Relaxed structures from a DFT study of an interstitial O2 molecule in amorphous In-Ga-Zn oxide (In:Ga:Zn = 1:4:1)

They can include metastable forms and reference structures, such as a clean host or a free molecule. Learned potentials proposed many of the starting structures, and made any amorphous part.

A periodic cell (Ga48In12O104Zn12, net moment 2 μB), relaxed in r2SCAN:
176
Lattice="12.9534 0 0 0 12.9534 0 0 0 12.9534" pbc="T T T"
O 3.666 12.047 0.038
O 4.71 5.431 0.134
O 11.61 9.417 0.06
O 1.835 9.137 0.319
Ga 0.302 10.178 0.373
O 8.8 9.132 0.501
O 0.054 7.353 0.616
O 9.964 6.555 0.764
O 2.656 3.443 0.894
Ga 2.894 5.361 1.087
O 7.36 6.405 1.355
Zn 10.485 8.416 1.381
Zn 7.32 10.001 1.469
O 1.271 0.254 1.568
In 7.21 1.787 1.631
O 5.891 3.382 1.717
O 10.236 3.685 1.7
Zn 5.487 6.745 1.705
Ga 9.681 12.45 1.651
O 12.59 7.249 1.752
O 9.188 1.274 1.905
In 2.886 11.928 1.933
In 12.384 4.609 1.966
Zn 2.867 8.644 2.002
O 3.607 6.809 2.089
O 0.645 10.775 2.137
O 11.383 0.067 2.152
O 12.717 2.595 2.193
In 1.863 2.123 2.444
O 1.41 5.298 2.379
O 8.271 11.513 2.355
Ga 10.922 1.991 2.469
O 3.806 10.239 2.464
In 9.228 5.425 2.566
O 3.602 0.796 2.794
O 6.357 8.899 2.786
Ga 12.927 12.416 2.965
O 11.146 9.022 3.053
O 6.577 0.787 3.392
Zn 6.098 4.383 3.389
O 1.581 8.127 3.379
O 11.256 5.55 3.457
O 8.93 7.3 3.557
Ga 1.859 6.382 3.799
Ga 7.162 7.632 3.849
In 0.084 9.438 3.779
Ga 4.913 1.425 3.878
O 7.997 4.134 3.865
O 5.869 6.288 3.944
Zn 4.97 9.848 3.926
Ga 7.666 12.289 3.915
O 1.049 0.533 4.077
O 4.738 3.222 4.194
O 11.157 2.016 4.317
O 1.705 3.127 4.299
Ga 10.028 8.521 4.403
O 12.289 11.372 4.428
Zn 0.107 2.115 4.847
O 3.24 5.628 4.808
O 6.541 11.132 4.82
O 9.111 12.753 4.95
Ga 3.2 3.799 5.042
O 9.186 10.003 5.038
Ga 11.826 6.038 5.106
O 4.066 8.447 5.143
Zn 2.558 12.829 5.11
O 0.711 6.227 5.344
O 3.567 11.113 5.252
Ga 4.632 6.717 5.35
O 4.359 0.817 5.58
Ga 10.136 1.254 5.596
O 11.206 7.733 5.599
O 7.237 8.14 5.649
Ga 8.031 3.82 5.7
O 1.022 9.659 5.751
Ga 2.865 9.557 6.037
Ga 7.508 9.931 6.063
Ga 0.094 11.266 6.115
Ga 9.976 11.402 6.104
O 11.374 4.873 6.427
In 5.197 11.906 6.384
O 9.191 2.529 6.477
O 6.618 2.925 6.539
O 8.483 5.43 6.479
O 1.361 12.476 6.643
O 10.834 0.048 6.833
O 12.702 2.08 6.78
O 3.52 3.267 6.768
Ga 5.034 2.058 6.92
O 5.409 6.042 6.884
O 11.511 10.561 6.871
Ga 1.299 6.17 7.137
O 5.9 10.052 7.082
In 7.22 6.872 7.343
O 8.627 10.852 7.316
O 6.355 0.433 7.45
Ga 12.288 3.699 7.549
In 11.674 8.668 7.514
O 1.031 4.424 7.705
O 2.995 6.461 7.678
Ga 0.676 0.774 7.773
In 10.001 5.58 7.919
O 2.912 9.398 7.886
In 7.885 1.777 8.036
O 0.17 7.291 8.098
Ga 2.4 3.294 8.289
O 4.228 11.982 8.25
O 10.128 7.649 8.374
Ga 4.499 5.436 8.46
O 4.431 1.7 8.674
Ga 10.953 0.142 8.77
O 7.28 8.45 8.758
O 12.751 12.481 8.807
Ga 6.128 9.871 8.867
O 9.084 0.178 8.974
O 1.495 1.862 8.962
O 5.984 4.233 8.973
O 11.294 4.335 8.976
Zn 3.332 7.848 9.039
O 8.266 6.127 9.142
Ga 3.292 10.705 9.086
Ga 8.528 11.371 9.086
Ga 5.506 0.088 9.192
O 8.634 3.346 9.251
O 3.482 4.166 9.443
O 11.429 1.81 9.493
O 12.438 9.531 9.632
O 6.762 11.478 9.581
Ga 8.844 7.994 9.725
O 4.754 6.715 9.81
Ga 4.978 2.964 9.895
Ga 7.51 4.668 9.928
Ga 0.206 7.859 9.891
O 6.636 1.572 10.012
Ga 10.284 3.157 10.079
O 4.699 9.663 10.061
O 9.078 9.899 10.128
Ga 12.939 11.242 10.225
O 2.047 11.417 10.201
O 1.944 8.078 10.398
O 10.997 11.909 10.466
Zn 0.251 2.081 10.552
O 4.681 12.718 10.848
O 12.409 6.531 10.93
O 1.275 3.674 11.187
O 9.934 4.448 11.409
O 9.506 7.386 11.377
Ga 2.897 12.586 11.367
O 9.429 1.686 11.491
O 6.672 5.069 11.509
Ga 5.368 6.472 11.548
Ga 7.577 1.478 11.564
Ga 10.682 0.328 11.691
O 2.018 1.19 11.735
O 4.594 2.921 11.727
Ga 0.589 5.259 11.755
O 6.752 7.827 11.767
Ga 5.496 9.221 11.755
In 10.051 10.173 11.896
Ga 10.775 6.03 11.999
O 12.074 1.429 12.086
Ga 2.739 2.89 12.081
Ga 2.474 7.883 12.118
O 0.301 11.542 12.086
O 4.278 7.981 12.347
O 2.057 6.105 12.511
Ga 5.457 12.194 12.458
O 7.542 2.938 12.738
O 6.158 10.535 12.813
O 9.839 12.059 12.834
Zn 0.447 0.413 12.879
O 6.778 0.424 12.91
Zn 9.531 3.307 12.91
Ga 5.86 3.947 12.871
O 12.16 4.985 12.914
Ga 8.252 7.368 12.916

A periodic cell (Ga48In12O104Zn12, net moment 2 μB), relaxed in HSE06:
176
Lattice="12.9534 0 0 0 12.9534 0 0 0 12.9534" pbc="T T T"
O 3.676 12.064 0.03
O 4.711 5.427 0.134
O 11.596 9.439 0.061
O 1.822 9.13 0.312
Ga 0.298 10.18 0.363
O 8.794 9.137 0.494
O 0.024 7.368 0.603
O 9.963 6.561 0.773
O 2.652 3.445 0.898
Ga 2.886 5.365 1.091
O 7.362 6.417 1.361
Zn 10.472 8.44 1.387
Zn 7.322 10.012 1.473
O 1.281 0.257 1.564
In 7.201 1.769 1.61
Ga 9.685 12.468 1.649
O 5.914 3.378 1.709
O 10.235 3.687 1.712
Zn 5.482 6.738 1.695
O 12.618 7.247 1.733
O 9.182 1.285 1.895
In 2.91 11.959 1.919
In 12.39 4.596 1.976
Zn 2.853 8.656 2.001
O 3.602 6.814 2.077
O 0.626 10.782 2.119
O 11.377 0.081 2.172
O 12.716 2.596 2.221
In 1.864 2.12 2.442
O 1.406 5.301 2.384
O 8.282 11.528 2.357
Ga 10.915 1.998 2.486
O 3.771 10.263 2.485
In 9.248 5.434 2.579
O 3.612 0.812 2.782
O 6.369 8.919 2.806
Ga 12.932 12.42 2.956
O 11.171 8.979 3.071
O 6.579 0.784 3.376
Zn 6.122 4.375 3.39
O 1.571 8.123 3.376
O 11.27 5.551 3.455
O 8.93 7.302 3.562
Ga 1.853 6.384 3.802
In 0.1 9.457 3.761
Ga 4.92 1.426 3.873
O 8.014 4.16 3.886
O 5.87 6.295 3.942
Ga 7.163 7.635 3.852
Zn 4.963 9.854 3.925
Ga 7.674 12.296 3.917
O 1.065 0.521 4.069
O 4.752 3.221 4.193
O 11.148 2.011 4.329
O 1.723 3.113 4.288
Ga 10.034 8.514 4.413
O 12.307 11.369 4.416
Zn 0.112 2.101 4.836
O 3.238 5.629 4.803
O 6.557 11.146 4.831
Ga 3.21 3.799 5.028
O 9.199 10.001 5.041
O 9.114 12.748 4.96
Ga 11.823 6.043 5.106
O 4.069 8.449 5.147
Zn 2.567 12.829 5.135
O 0.705 6.232 5.346
Ga 4.631 6.718 5.341
O 3.588 11.12 5.275
O 4.38 0.815 5.574
Ga 10.135 1.244 5.607
O 11.175 7.713 5.629
Ga 8.034 3.819 5.713
O 7.256 8.14 5.653
O 1.048 9.672 5.726
Ga 2.88 9.564 6.043
Ga 7.521 9.933 6.059
Ga 0.103 11.257 6.1
Ga 9.982 11.396 6.112
O 11.363 4.88 6.419
In 5.217 11.908 6.39
O 9.176 2.511 6.481
O 8.471 5.425 6.5
O 6.618 2.927 6.55
O 1.341 12.485 6.642
O 10.835 0.039 6.84
O 12.695 2.084 6.775
O 3.507 3.251 6.752
Ga 5.034 2.059 6.915
O 5.396 6.074 6.894
O 11.526 10.544 6.853
Ga 1.283 6.171 7.14
O 5.923 10.059 7.082
In 7.215 6.876 7.341
O 8.649 10.829 7.324
O 6.364 0.433 7.45
Ga 12.271 3.701 7.532
In 11.659 8.668 7.524
O 1.01 4.427 7.698
O 2.976 6.451 7.684
Ga 0.658 0.778 7.772
In 9.999 5.598 7.909
O 2.927 9.403 7.889
In 7.88 1.774 8.042
O 0.161 7.301 8.098
O 4.248 11.975 8.248
Ga 2.385 3.3 8.265
O 10.138 7.644 8.4
Ga 4.487 5.444 8.464
O 4.439 1.696 8.665
Ga 10.948 0.148 8.777
O 7.284 8.44 8.765
O 12.746 12.491 8.818
O 1.484 1.873 8.945
O 11.258 4.325 8.946
Ga 6.142 9.869 8.865
O 9.082 0.17 8.963
O 5.963 4.238 8.973
Zn 3.306 7.84 9.039
O 8.263 6.12 9.132
Ga 3.312 10.706 9.089
Ga 8.538 11.363 9.088
Ga 5.517 0.088 9.187
O 8.608 3.328 9.278
O 3.471 4.157 9.418
O 11.418 1.814 9.502
O 12.443 9.528 9.63
O 6.776 11.471 9.573
Ga 8.843 7.985 9.735
O 4.732 6.71 9.821
Ga 4.96 2.966 9.883
Ga 7.491 4.671 9.913
Ga 0.191 7.851 9.895
O 6.631 1.565 10.01
Ga 10.271 3.16 10.074
O 4.717 9.667 10.059
O 9.083 9.894 10.143
Ga 12.938 11.239 10.217
O 2.062 11.42 10.194
O 1.926 8.063 10.405
O 10.99 11.913 10.463
Zn 0.252 2.086 10.551
O 4.691 12.705 10.839
O 12.402 6.52 10.935
O 1.271 3.677 11.204
O 9.967 4.426 11.424
O 9.484 7.355 11.383
Ga 2.912 12.59 11.354
O 9.425 1.673 11.496
O 6.66 5.061 11.499
Ga 5.363 6.467 11.549
Ga 7.578 1.48 11.552
Ga 10.687 0.331 11.686
O 2.034 1.188 11.729
O 4.582 2.933 11.715
Ga 0.583 5.258 11.768
O 6.74 7.819 11.78
Ga 5.493 9.212 11.753
In 10.04 10.191 11.907
Ga 10.769 6.02 12.014
O 12.086 1.412 12.083
Ga 2.735 2.891 12.087
Ga 2.469 7.879 12.118
O 0.308 11.53 12.068
O 4.27 7.981 12.337
Ga 5.465 12.188 12.445
O 2.047 6.108 12.521
O 7.535 2.93 12.729
O 6.144 10.529 12.811
O 9.857 12.065 12.841
Zn 0.47 0.397 12.86
O 6.779 0.421 12.896
Zn 9.525 3.293 12.918
Ga 5.857 3.943 12.864
O 12.166 5 12.939
Ga 8.25 7.367 12.923

A periodic cell (Ga48In12O104Zn12, charge -1, net moment 1 μB), relaxed in r2SCAN:
176
Lattice="12.9534 0 0 0 12.9534 0 0 0 12.9534" pbc="T T T"
O 3.648 12.02 0.033
O 4.691 5.415 0.129
O 1.754 9.004 0.425
Ga 0.292 10.122 0.392
O 8.833 9.109 0.526
O 9.929 6.509 0.748
O 2.657 3.443 0.897
Ga 2.904 5.37 1.121
O 7.361 6.388 1.384
Zn 10.674 8.304 1.355
Zn 7.358 9.985 1.482
O 1.272 0.266 1.577
In 7.223 1.783 1.643
O 5.893 3.374 1.726
O 10.189 3.665 1.666
Zn 5.513 6.773 1.728
Ga 9.706 12.431 1.7
O 12.389 7.056 1.817
O 9.187 1.248 1.944
In 2.893 11.949 1.947
In 12.417 4.726 1.96
Zn 2.921 8.679 2.032
O 3.648 6.844 2.072
O 0.657 10.77 2.138
O 11.404 0.092 2.159
O 12.712 2.679 2.197
O 1.502 5.287 2.447
O 3.893 10.287 2.433
O 8.263 11.516 2.377
Ga 10.928 2.038 2.461
In 1.837 2.154 2.45
In 9.218 5.386 2.586
O 3.596 0.828 2.782
O 6.388 8.879 2.797
O 11.047 9.306 2.953
Ga 12.931 12.41 2.974
O 12.756 7.283 3.071
O 6.561 0.791 3.404
Zn 6.085 4.387 3.391
O 11.155 5.282 3.565
O 8.972 7.298 3.569
O 1.894 8.312 3.654
Ga 1.849 6.472 3.825
In 0.08 9.407 3.768
Ga 4.896 1.44 3.881
O 7.973 4.111 3.879
Ga 7.201 7.62 3.871
Zn 4.99 9.833 3.932
Ga 7.648 12.292 3.931
O 5.895 6.287 3.973
O 1.038 0.553 4.078
O 4.729 3.236 4.211
O 11.154 2 4.315
O 1.711 3.116 4.332
Ga 10.042 8.623 4.306
O 12.327 11.363 4.437
Zn 0.091 2.138 4.847
O 3.246 5.667 4.829
O 6.519 11.131 4.833
O 9.085 12.765 4.978
Ga 3.191 3.839 5.051
Ga 11.83 6.062 5.055
O 9.161 10.026 5.065
Zn 2.527 12.84 5.121
O 4.175 8.488 5.232
O 3.506 11.11 5.26
O 0.717 6.238 5.375
Ga 4.653 6.728 5.368
O 11.254 7.804 5.481
O 4.343 0.813 5.581
Ga 10.13 1.262 5.601
Ga 8.019 3.819 5.712
O 7.246 8.139 5.67
O 0.954 9.624 5.84
Ga 2.819 9.52 6.007
Ga 7.498 9.933 6.084
Ga 0.078 11.265 6.138
Ga 9.949 11.418 6.14
In 5.155 11.889 6.386
O 9.186 2.536 6.487
O 11.411 4.96 6.46
O 8.474 5.426 6.491
O 6.609 2.917 6.553
O 1.333 12.495 6.653
O 12.679 2.105 6.786
O 3.518 3.277 6.775
O 10.816 0.066 6.855
Ga 5.019 2.054 6.92
O 5.412 6.039 6.909
O 11.483 10.583 6.895
O 5.904 10.065 7.111
Ga 1.297 6.17 7.155
O 8.607 10.861 7.346
In 7.222 6.874 7.362
In 11.716 8.66 7.437
O 6.337 0.421 7.452
Ga 12.288 3.731 7.549
O 1.036 4.426 7.733
O 2.991 6.457 7.713
Ga 0.646 0.794 7.779
In 10.008 5.606 7.914
O 2.911 9.385 7.88
In 7.872 1.767 8.038
O 0.161 7.284 8.118
Ga 2.405 3.292 8.302
O 10.131 7.684 8.326
O 4.209 11.984 8.262
Ga 4.501 5.44 8.482
O 4.425 1.703 8.68
Ga 10.944 0.146 8.797
O 7.278 8.448 8.786
O 12.744 12.496 8.828
Ga 6.128 9.872 8.894
O 9.072 0.182 8.993
O 1.488 1.865 8.968
O 5.993 4.241 8.997
O 11.282 4.343 8.978
Zn 3.317 7.851 9.067
Ga 3.274 10.693 9.079
Ga 8.526 11.373 9.118
Ga 5.497 0.083 9.197
O 8.287 6.13 9.152
O 8.618 3.327 9.262
O 11.425 1.817 9.508
O 3.489 4.162 9.458
O 12.444 9.546 9.605
O 6.757 11.481 9.608
Ga 8.873 8.011 9.713
O 4.75 6.719 9.832
Ga 4.987 2.962 9.903
Ga 0.184 7.877 9.906
O 6.626 1.562 10.018
Ga 7.527 4.674 9.951
Ga 10.276 3.161 10.067
O 4.691 9.665 10.075
O 9.08 9.905 10.152
Ga 12.924 11.238 10.239
O 2.039 11.415 10.203
O 1.925 8.075 10.429
O 10.988 11.912 10.478
Zn 0.248 2.077 10.57
O 12.399 6.546 10.947
O 4.678 12.721 10.859
O 1.271 3.679 11.192
O 9.887 4.456 11.38
O 9.509 7.4 11.373
Ga 2.893 12.584 11.364
O 9.417 1.656 11.519
O 6.673 5.07 11.526
Ga 7.564 1.458 11.571
Ga 5.357 6.467 11.571
Ga 10.675 0.304 11.729
O 2.013 1.186 11.738
O 4.589 2.909 11.732
Ga 0.566 5.259 11.77
O 6.732 7.817 11.827
Ga 5.475 9.211 11.778
In 10.045 10.118 11.941
Ga 10.761 6.023 11.993
O 12.079 1.399 12.096
Ga 2.732 2.89 12.089
O 0.307 11.5 12.107
Ga 2.429 7.852 12.157
O 4.24 7.981 12.344
Ga 5.448 12.177 12.469
O 1.987 6.106 12.586
O 7.522 2.924 12.734
O 6.161 10.525 12.823
Zn 0.449 0.373 12.884
O 6.767 0.41 12.922
Zn 9.512 3.309 12.885
Ga 5.849 3.937 12.878
O 12.119 4.95 12.884
Ga 8.263 7.366 12.949
O 11.675 9.289 12.9
O 9.883 12.013 12.884

A periodic cell (Ga48In12O104Zn12, charge -1, net moment 1 μB), relaxed in HSE06:
176
Lattice="12.9534 0 0 0 12.9534 0 0 0 12.9534" pbc="T T T"
Ga 8.261 7.361 0.002
O 3.662 12.04 0.024
O 4.694 5.412 0.132
O 1.738 8.996 0.412
Ga 0.284 10.118 0.378
O 8.825 9.11 0.518
O 9.923 6.514 0.756
O 2.65 3.445 0.904
Ga 2.897 5.376 1.124
O 7.362 6.396 1.392
Zn 10.657 8.327 1.357
Zn 7.361 9.992 1.487
O 1.282 0.264 1.572
In 7.216 1.763 1.622
O 5.916 3.366 1.718
O 10.184 3.665 1.678
Zn 5.509 6.772 1.722
Ga 9.711 12.445 1.698
O 12.373 7.055 1.839
O 9.181 1.256 1.932
In 2.919 11.979 1.931
In 12.426 4.715 1.974
Zn 2.905 8.69 2.028
O 3.644 6.849 2.059
O 0.636 10.772 2.114
O 11.399 0.103 2.181
O 12.712 2.679 2.219
In 1.837 2.146 2.448
O 1.494 5.303 2.449
O 3.865 10.308 2.447
O 8.275 11.528 2.379
Ga 10.922 2.043 2.476
In 9.235 5.392 2.597
O 3.605 0.841 2.773
O 6.397 8.892 2.815
O 11.057 9.291 2.975
Ga 12.938 12.409 2.963
O 12.741 7.289 3.059
O 6.563 0.787 3.388
Zn 6.107 4.378 3.392
O 11.168 5.288 3.563
O 8.971 7.299 3.575
O 1.886 8.312 3.646
In 0.098 9.418 3.748
Ga 1.849 6.481 3.829
Ga 4.905 1.441 3.877
O 7.988 4.136 3.9
Ga 7.202 7.621 3.876
Zn 4.983 9.839 3.932
Ga 7.656 12.297 3.933
O 5.895 6.292 3.972
O 1.054 0.543 4.066
O 4.74 3.234 4.209
O 11.145 1.998 4.326
O 1.725 3.107 4.316
Ga 10.047 8.616 4.32
O 12.358 11.355 4.424
Zn 0.097 2.124 4.836
O 3.246 5.666 4.825
O 6.533 11.143 4.843
Ga 3.198 3.837 5.035
O 9.088 12.759 4.987
Ga 11.829 6.063 5.059
O 9.172 10.024 5.074
Zn 2.536 12.84 5.141
O 4.177 8.488 5.236
O 3.527 11.117 5.283
O 0.714 6.238 5.375
Ga 4.653 6.729 5.362
O 11.233 7.788 5.505
O 4.363 0.811 5.575
Ga 10.128 1.254 5.61
Ga 8.02 3.818 5.725
O 7.262 8.139 5.676
O 0.981 9.631 5.824
Ga 2.837 9.527 6.016
Ga 7.51 9.935 6.082
Ga 0.093 11.251 6.124
Ga 9.954 11.413 6.149
In 5.175 11.892 6.392
O 9.17 2.519 6.491
O 11.398 4.965 6.456
O 8.462 5.421 6.513
O 6.607 2.92 6.565
O 1.314 12.504 6.65
O 12.675 2.109 6.78
O 3.502 3.26 6.757
O 10.816 0.059 6.862
Ga 5.017 2.055 6.916
O 5.401 6.07 6.92
O 11.498 10.569 6.875
O 5.927 10.075 7.112
Ga 1.281 6.173 7.157
In 7.216 6.879 7.361
In 11.697 8.659 7.446
O 8.629 10.842 7.356
O 6.346 0.423 7.452
Ga 12.272 3.733 7.534
O 1.016 4.431 7.726
O 2.972 6.449 7.718
Ga 0.631 0.797 7.778
In 10.004 5.621 7.907
O 2.929 9.39 7.887
In 7.867 1.766 8.044
O 0.151 7.296 8.115
Ga 2.389 3.298 8.278
O 10.136 7.678 8.348
O 4.231 11.977 8.26
Ga 4.488 5.448 8.486
O 4.432 1.699 8.671
Ga 10.939 0.155 8.804
O 7.281 8.439 8.793
O 12.74 12.507 8.839
O 11.248 4.336 8.949
Ga 6.143 9.873 8.891
O 9.069 0.179 8.982
O 1.478 1.876 8.951
O 5.971 4.245 8.995
O 8.281 6.123 9.143
Zn 3.295 7.843 9.068
Ga 3.294 10.695 9.084
Ga 8.538 11.369 9.121
Ga 5.509 0.084 9.191
O 8.595 3.313 9.289
O 3.477 4.153 9.433
O 11.415 1.825 9.515
O 12.447 9.543 9.604
O 6.772 11.477 9.602
Ga 8.87 8.002 9.724
O 4.729 6.711 9.843
Ga 4.967 2.963 9.893
Ga 7.504 4.676 9.934
Ga 0.171 7.871 9.907
O 6.621 1.559 10.016
Ga 10.266 3.168 10.063
O 4.711 9.67 10.074
O 9.085 9.9 10.166
Ga 12.919 11.236 10.229
O 2.057 11.42 10.197
O 1.908 8.063 10.433
O 10.979 11.918 10.469
Zn 0.249 2.081 10.569
O 4.69 12.712 10.849
O 12.394 6.538 10.95
O 1.265 3.683 11.209
Ga 2.91 12.591 11.35
O 9.928 4.435 11.399
O 9.49 7.372 11.377
O 9.414 1.641 11.525
O 6.661 5.061 11.515
Ga 7.566 1.461 11.56
Ga 5.352 6.461 11.574
Ga 10.679 0.304 11.723
O 2.028 1.186 11.733
O 4.576 2.921 11.722
Ga 0.562 5.262 11.782
O 6.72 7.807 11.84
Ga 5.474 9.201 11.775
Ga 10.759 6.018 12.011
In 10.03 10.129 11.953
O 12.091 1.378 12.09
Ga 2.725 2.894 12.097
O 0.308 11.486 12.087
Ga 2.426 7.848 12.154
O 4.232 7.982 12.333
Ga 5.458 12.172 12.454
O 1.989 6.104 12.586
O 7.516 2.916 12.725
O 6.149 10.519 12.82
Zn 0.471 0.352 12.865
O 6.77 0.407 12.907
Zn 9.507 3.296 12.893
Ga 5.847 3.933 12.873
O 12.132 4.977 12.914
O 11.657 9.302 12.897
O 9.904 12.013 12.889

A periodic cell (Ga48In12O104Zn12, charge -2), relaxed in r2SCAN:
176
Lattice="12.9534 0 0 0 12.9534 0 0 0 12.9534" pbc="T T T"
Zn 9.396 3.928 0.039
O 12.101 5.084 0.017
O 3.743 12.05 0.005
O 4.658 5.417 0.112
Ga 8.137 7.3 0.059
O 11.553 7.822 0.129
O 1.525 9.019 0.418
Ga 0.002 10.152 0.409
O 8.779 9.02 0.609
O 9.432 5.985 0.669
O 2.667 3.441 0.895
O 11.115 10.512 1.001
Ga 2.767 5.349 1.096
O 1.35 0.252 1.464
Zn 7.308 10.015 1.496
Ga 9.941 12.175 1.474
In 7.408 1.797 1.595
Zn 5.238 6.827 1.588
O 7.077 6.782 1.596
Zn 10.466 8.714 1.604
O 6.027 3.389 1.693
O 10.244 3.603 1.766
O 9.284 1.061 1.922
In 2.881 11.862 1.861
O 11.54 0.09 1.975
In 12.383 4.578 1.967
Zn 2.68 8.644 1.999
O 12.759 2.575 2.131
O 3.456 6.79 2.098
O 0.731 10.787 2.157
O 8.412 11.441 2.291
Ga 10.951 1.903 2.386
In 1.882 2.075 2.412
O 1.344 5.304 2.414
O 3.758 10.16 2.417
O 3.618 0.698 2.849
In 9.334 5.315 2.751
O 6.378 9.103 2.931
Ga 0.023 12.406 2.915
O 6.653 0.776 3.309
O 11.315 8.588 3.271
Zn 6.101 4.426 3.354
O 1.524 8.087 3.434
O 11.324 5.514 3.507
O 8.941 7.239 3.53
Ga 7.128 7.577 3.612
Ga 4.994 1.394 3.82
Ga 1.837 6.36 3.844
In 0.117 9.486 3.795
Ga 7.788 12.282 3.801
O 7.995 4.104 3.899
Zn 4.891 9.843 3.94
O 1.087 0.529 4.008
O 5.841 6.269 4.002
O 4.768 3.195 4.127
O 11.212 1.967 4.251
O 1.748 3.107 4.254
O 12.284 11.409 4.396
Ga 10.009 8.357 4.541
Zn 0.14 2.106 4.807
O 3.243 5.605 4.828
O 6.664 11.225 4.834
O 9.182 12.721 4.914
Ga 3.242 3.769 5.005
O 9.265 9.959 4.982
Zn 2.652 12.828 4.991
Ga 11.844 5.967 5.186
O 4.027 8.421 5.172
O 3.657 11.088 5.219
O 0.713 6.213 5.41
Ga 4.636 6.709 5.387
O 4.447 0.812 5.543
Ga 10.184 1.227 5.535
O 7.314 8.118 5.549
Ga 8.065 3.827 5.737
O 1.06 9.724 5.748
O 11.037 7.524 5.831
Ga 7.553 9.914 5.973
Ga 2.886 9.579 6.067
Ga 0.108 11.329 6.095
Ga 10.019 11.372 6.054
O 9.208 2.48 6.421
O 11.378 4.738 6.438
In 5.293 11.912 6.355
O 8.55 5.438 6.481
O 1.458 12.495 6.544
O 6.637 2.99 6.586
O 10.945 0.026 6.744
O 12.821 2.067 6.739
O 3.549 3.23 6.731
O 11.548 10.522 6.786
Ga 5.085 2.045 6.902
O 5.43 6.097 6.943
O 5.956 10.037 7.048
Ga 1.288 6.142 7.21
In 7.281 6.921 7.284
O 8.696 10.793 7.288
O 6.401 0.472 7.428
Ga 12.288 3.605 7.619
In 11.716 8.683 7.563
Ga 0.806 0.772 7.717
O 1.036 4.387 7.742
O 2.998 6.449 7.712
In 10.069 5.624 7.942
O 2.94 9.423 7.912
In 7.944 1.802 8.042
O 0.205 7.3 8.146
O 4.301 11.975 8.228
Ga 2.449 3.295 8.261
Ga 4.531 5.476 8.509
O 10.219 7.668 8.518
Ga 11.041 0.183 8.668
O 4.483 1.711 8.663
O 12.851 12.47 8.695
O 9.149 0.182 8.828
O 7.298 8.468 8.771
Ga 6.172 9.904 8.85
O 1.589 1.84 8.95
O 11.341 4.379 9.002
O 6.015 4.304 9.054
O 8.28 6.176 9.115
Zn 3.236 7.849 9.073
Ga 3.341 10.734 9.106
Ga 8.624 11.371 9.059
Ga 5.574 0.104 9.167
O 8.678 3.428 9.179
O 11.514 1.9 9.296
O 3.517 4.155 9.435
O 12.526 9.587 9.476
O 6.837 11.515 9.525
Ga 8.851 8.026 9.76
Ga 5.034 2.969 9.89
O 4.681 6.75 9.872
O 6.686 1.617 9.999
Ga 7.583 4.727 9.962
Ga 0.136 7.906 9.976
Ga 10.307 3.183 10.087
O 4.746 9.71 10.073
O 9.116 9.932 10.173
Ga 12.934 11.27 10.172
O 2.094 11.463 10.213
O 11.045 11.977 10.29
O 1.895 8.126 10.449
Zn 0.293 2.068 10.49
O 12.38 6.445 10.815
O 4.747 12.747 10.822
O 9.485 1.722 11.226
O 1.249 3.68 11.216
O 9.966 4.579 11.308
O 9.384 7.444 11.446
Ga 2.967 12.633 11.353
Ga 7.684 1.529 11.533
Ga 10.64 0.328 11.556
O 6.71 5.121 11.562
Ga 5.316 6.475 11.574
O 2.05 1.204 11.721
O 4.611 2.934 11.723
Ga 0.503 5.257 11.754
O 6.652 7.822 11.85
Ga 5.425 9.235 11.8
O 12.099 1.358 11.938
In 10.006 10.1 12.032
Ga 2.741 2.908 12.068
Ga 10.783 6.236 12.055
O 11.909 8.889 12.105
O 0.208 11.464 12.052
Ga 2.332 7.911 12.19
O 4.158 8.046 12.422
Ga 5.54 12.229 12.428
O 1.947 6.117 12.546
O 9.593 12.159 12.588
O 7.645 2.992 12.706
Zn 0.398 0.338 12.838
O 6.193 10.552 12.8
O 6.806 0.512 12.86
Ga 5.873 3.941 12.863
